Relaxed point defects in Zr3MnNb2Ge3 (Immm)

Each is one defect in a periodic cell, named by the atoms that it adds and removes. Nearby atoms may have rearranged, and its site needn't be the most stable one. Unless it was free, the lattice is the bulk crystal's, which may come from another functional.

One Zr vacancy (Ge18Mn6Nb12Zr17, net moment 0.6 μB), relaxed in r2SCAN:
53
Lattice="5.6497 5.8691 -7.4175 5.6497 -5.8691 -7.4175 0 23.4766 -14.835" pbc="T T T"
Zr 9.402 21.533 -27.064
Ge 9.419 17.607 -24.205
Nb 9.45 15.625 -22.252
Mn 7.544 17.607 -22.263
Nb 7.545 21.548 -22.255
Mn 5.65 23.477 -22.241
Ge 9.428 13.686 -20.259
Ge 5.65 17.607 -20.298
Ge 5.65 21.514 -20.252
Ge 5.65 25.439 -20.252
Zr 7.531 11.738 -19.63
Zr 7.547 15.664 -19.647
Zr 3.752 19.551 -19.647
Zr 3.769 23.477 -19.63
Zr 9.415 9.795 -17.445
Zr 5.65 13.687 -17.446
Zr 5.65 21.528 -17.446
Ge 7.513 7.794 -16.852
Ge 3.786 15.683 -16.852
Ge 3.786 19.532 -16.852
Ge 7.53 11.738 -16.787
Nb 5.65 7.739 -14.868
Nb 5.65 15.737 -14.868
Nb 9.404 3.94 -14.838
Mn 7.569 5.869 -14.841
Nb 7.499 9.756 -14.834
Mn 5.65 11.738 -14.829
Nb 3.8 13.72 -14.834
Mn 3.731 17.607 -14.841
Nb 1.895 19.536 -14.838
Ge 3.761 11.738 -12.873
Ge 7.521 3.921 -12.841
Ge 7.521 7.817 -12.841
Ge 3.778 15.66 -12.841
Zr 5.65 1.943 -12.207
Zr 5.65 5.869 -12.195
Zr 5.65 9.795 -12.207
Zr 1.898 13.682 -12.229
Zr 7.521 0 -10.036
Zr 7.533 3.926 -10.028
Zr 3.766 7.813 -10.028
Zr 3.778 11.738 -10.036
Ge 5.65 -1.958 -9.41
Ge 5.65 1.958 -9.41
Ge 5.65 5.869 -9.368
Ge 1.863 9.814 -9.435
Nb 5.65 -3.898 -7.429
Nb 3.755 1.929 -7.42
Nb 5.65 3.898 -7.429
Mn 3.756 5.869 -7.427
Nb 1.85 7.851 -7.417
Ge 1.889 5.869 -5.456
Zr 1.884 1.944 -2.61

One Nb vacancy (Ge18Mn6Nb11Zr18, net moment 1.2 μB), relaxed in r2SCAN:
53
Lattice="5.6497 5.8691 -7.4175 5.6497 -5.8691 -7.4175 0 23.4766 -14.835" pbc="T T T"
Zr 9.434 21.506 -27.068
Ge 9.404 17.565 -24.177
Nb 9.43 15.522 -22.253
Mn 7.521 17.607 -22.253
Nb 7.62 21.623 -22.253
Ge 9.423 13.686 -20.258
Ge 5.65 17.6 -20.332
Ge 5.65 21.534 -20.275
Ge 5.65 25.386 -20.247
Zr 7.514 15.637 -19.651
Zr 3.766 19.548 -19.654
Zr 7.562 11.723 -19.622
Zr 3.738 23.461 -19.622
Zr 5.65 17.593 -17.511
Zr 9.434 9.768 -17.437
Zr 5.65 13.633 -17.441
Zr 5.65 21.496 -17.44
Ge 7.526 7.817 -16.83
Ge 7.545 11.696 -16.759
Ge 3.79 15.632 -16.844
Ge 3.773 19.555 -16.83
Nb 9.329 4.015 -14.835
Mn 7.212 6.135 -14.835
Nb 7.519 9.653 -14.835
Mn 5.65 11.612 -14.835
Nb 3.779 13.697 -14.835
Nb 5.65 15.692 -14.835
Mn 4.088 17.873 -14.835
Nb 1.867 19.467 -14.835
Ge 3.754 11.696 -12.911
Ge 7.509 3.893 -12.826
Ge 7.526 7.817 -12.84
Ge 3.79 15.632 -12.826
Zr 5.65 1.895 -12.229
Zr 5.65 5.855 -12.159
Zr 5.65 9.758 -12.23
Zr 1.883 13.679 -12.236
Zr 7.562 -0.016 -10.048
Zr 7.514 3.898 -10.019
Zr 3.766 7.809 -10.016
Zr 3.738 11.723 -10.048
Ge 5.65 -1.943 -9.395
Ge 5.65 1.91 -9.423
Ge 1.859 9.762 -9.427
Ge 5.65 5.862 -9.338
Nb 5.65 -3.857 -7.418
Mn 5.65 -0.048 -7.418
Nb 3.783 1.86 -7.418
Nb 5.65 3.861 -7.418
Mn 3.779 5.869 -7.418
Nb 1.871 7.828 -7.418
Ge 1.895 5.826 -5.493
Zr 1.883 1.94 -2.599

One Mn vacancy (Ge18Mn5Nb12Zr18, net moment 3.1 μB), relaxed in r2SCAN:
53
Lattice="5.6497 5.8691 -7.4175 5.6497 -5.8691 -7.4175 0 23.4766 -14.835" pbc="T T T"
Zr 9.421 21.542 -27.049
Ge 9.406 17.607 -24.19
Nb 9.45 15.611 -22.253
Mn 7.533 17.607 -22.253
Nb 7.533 21.586 -22.253
Ge 9.442 13.675 -20.273
Ge 5.66 17.607 -20.315
Ge 5.624 21.54 -20.273
Ge 5.624 25.414 -20.273
Zr 7.533 11.738 -19.653
Zr 7.533 15.636 -19.669
Zr 3.771 19.542 -19.631
Zr 3.739 23.477 -19.608
Zr 9.421 9.804 -17.456
Zr 5.645 13.673 -17.456
Zr 5.677 17.607 -17.479
Zr 5.645 21.542 -17.456
Ge 7.533 7.847 -16.866
Ge 7.533 11.738 -16.787
Ge 3.793 15.67 -16.814
Ge 3.793 19.544 -16.814
Nb 9.33 4.019 -14.835
Nb 5.736 7.72 -14.835
Nb 7.533 9.741 -14.835
Mn 5.649 11.738 -14.835
Nb 3.801 13.734 -14.835
Nb 5.736 15.757 -14.835
Mn 3.836 17.607 -14.835
Nb 1.883 19.498 -14.835
Ge 3.756 11.738 -12.897
Ge 3.793 15.67 -12.856
Ge 7.533 3.891 -12.804
Ge 7.533 7.847 -12.804
Zr 1.883 13.71 -12.251
Zr 5.645 1.935 -12.214
Zr 5.677 5.869 -12.191
Zr 5.645 9.804 -12.214
Zr 3.739 11.738 -10.062
Zr 7.533 0 -10.017
Zr 7.533 3.897 -10.001
Zr 3.771 7.804 -10.039
Ge 5.624 -1.937 -9.397
Ge 5.624 1.937 -9.397
Ge 5.66 5.869 -9.355
Ge 1.883 9.761 -9.449
Nb 5.615 -3.873 -7.418
Mn 5.58 0 -7.418
Nb 3.68 1.851 -7.418
Nb 5.615 3.873 -7.418
Mn 3.767 5.869 -7.418
Nb 1.883 7.867 -7.418
Ge 1.883 5.869 -5.466
Zr 1.883 1.972 -2.584

One Ge vacancy (Ge17Mn6Nb12Zr18, net moment 0.9 μB), relaxed in r2SCAN:
53
Lattice="5.6497 5.8691 -7.4175 5.6497 -5.8691 -7.4175 0 23.4766 -14.835" pbc="T T T"
Zr 9.402 21.522 -27.051
Ge 9.431 17.607 -24.222
Nb 9.422 15.637 -22.256
Mn 7.577 17.607 -22.315
Nb 7.519 21.529 -22.252
Nb 5.65 19.515 -22.199
Nb 5.65 27.438 -22.199
Ge 9.415 13.691 -20.259
Ge 5.65 21.494 -20.254
Ge 5.65 25.46 -20.254
Zr 7.521 11.738 -19.648
Zr 7.547 15.652 -19.634
Zr 3.752 19.563 -19.634
Zr 3.779 23.477 -19.648
Zr 9.412 9.797 -17.456
Zr 5.65 13.697 -17.46
Zr 5.65 17.607 -17.483
Zr 5.65 21.518 -17.46
Ge 7.535 7.82 -16.83
Ge 7.518 11.738 -16.805
Ge 3.764 15.657 -16.83
Ge 3.764 19.558 -16.83
Nb 9.43 3.922 -14.835
Mn 7.549 5.869 -14.844
Nb 5.65 7.779 -14.836
Nb 7.527 9.768 -14.838
Mn 5.65 11.738 -14.837
Nb 3.772 13.708 -14.838
Nb 5.65 15.698 -14.836
Mn 3.75 17.607 -14.844
Nb 1.869 19.555 -14.835
Ge 3.735 11.738 -12.881
Ge 7.534 3.916 -12.841
Ge 7.534 7.822 -12.841
Ge 3.765 15.655 -12.841
Zr 5.65 1.943 -12.217
Zr 5.65 5.869 -12.204
Zr 5.65 9.795 -12.217
Zr 1.898 13.693 -12.216
Zr 7.527 0 -10.041
Zr 7.537 3.928 -10.038
Zr 3.763 7.81 -10.038
Zr 3.772 11.738 -10.041
Ge 5.65 -1.97 -9.404
Ge 5.65 1.97 -9.404
Ge 5.65 5.869 -9.35
Ge 1.885 9.787 -9.412
Mn 3.723 5.869 -7.48
Mn 5.65 0 -7.425
Nb 3.78 1.947 -7.417
Nb 1.878 7.839 -7.421
Ge 1.915 5.869 -5.464
Zr 1.887 1.941 -2.621
